Relaxed crystal structures

CaCo2O4 (Pnma), relaxed in r2SCAN+U:
{"group": "Pnma", "cell": {"a": 8.787, "b": 2.898, "c": 10.268}, "sites": [["Ca", "4c", 0.2386, 0.25, 0.1638], ["Co", "4c", 0.0559, 0.25, 0.3884], ["Co", "4c", 0.0839, 0.25, 0.9024], ["O", "4c", 0.0809, 0.25, 0.5719], ["O", "4c", 0.3023, 0.25, 0.8454], ["O", "4c", 0.3861, 0.25, 0.5238], ["O", "4c", 0.4688, 0.25, 0.2878]]}

NaCoO2 (P63/mmc), relaxed in r2SCAN+U:
{"group": "P6_3/mmc", "cell": {"a": 2.874, "c": 10.458}, "sites": [["Na", "2c", "1/3", "2/3", 0.25], ["Co", "2a", 0, 0, 0], ["O", "4f", "1/3", "2/3", 0.5951]]}

LiCoO2 (R-3m), relaxed in r2SCAN+U:
{"group": "R-3m", "cell": {"a": 2.807, "c": 14.002}, "sites": [["Li", "3a", 0, 0, 0], ["Co", "3b", 0, 0, 0.5], ["O", "6c", 0, 0, 0.2398]]}

AgCoO2 (P63/mmc), relaxed in r2SCAN+U:
{"group": "P6_3/mmc", "cell": {"a": 2.867, "c": 12.254}, "sites": [["Ag", "2c", "1/3", "2/3", 0.25], ["Co", "2a", 0, 0, 0], ["O", "4f", "1/3", "2/3", 0.0784]]}

AgAlO2 (P63/mmc), relaxed in r2SCAN+U:
{"group": "P6_3/mmc", "cell": {"a": 2.88, "c": 12.26}, "sites": [["Ag", "2c", "1/3", "2/3", 0.25], ["Al", "2a", 0, 0, 0], ["O", "4f", "1/3", "2/3", 0.0779]]}

CoNbO4 (C2/m), relaxed in r2SCAN+U:
{"group": "C2/m", "cell": {"a": 12.075, "b": 3.803, "c": 6.456, "beta": 107.86}, "sites": [["Co", "4i", 0.2052, 0, 0.3283], ["Nb", "4i", 0.1049, 0, 0.7365], ["O", "4i", 0.0569, 0, 0.3625], ["O", "4i", 0.1438, 0, 0.026], ["O", "4i", 0.2639, 0, 0.6395], ["O", "4i", 0.3587, 0, 0.3025]]}

KCoO2 (P63/mmc), relaxed in r2SCAN+U:
{"group": "P6_3/mmc", "cell": {"a": 2.954, "c": 11.641}, "sites": [["K", "2c", "1/3", "2/3", 0.25], ["Co", "2a", 0, 0, 0], ["O", "4f", "1/3", "2/3", 0.5825]]}
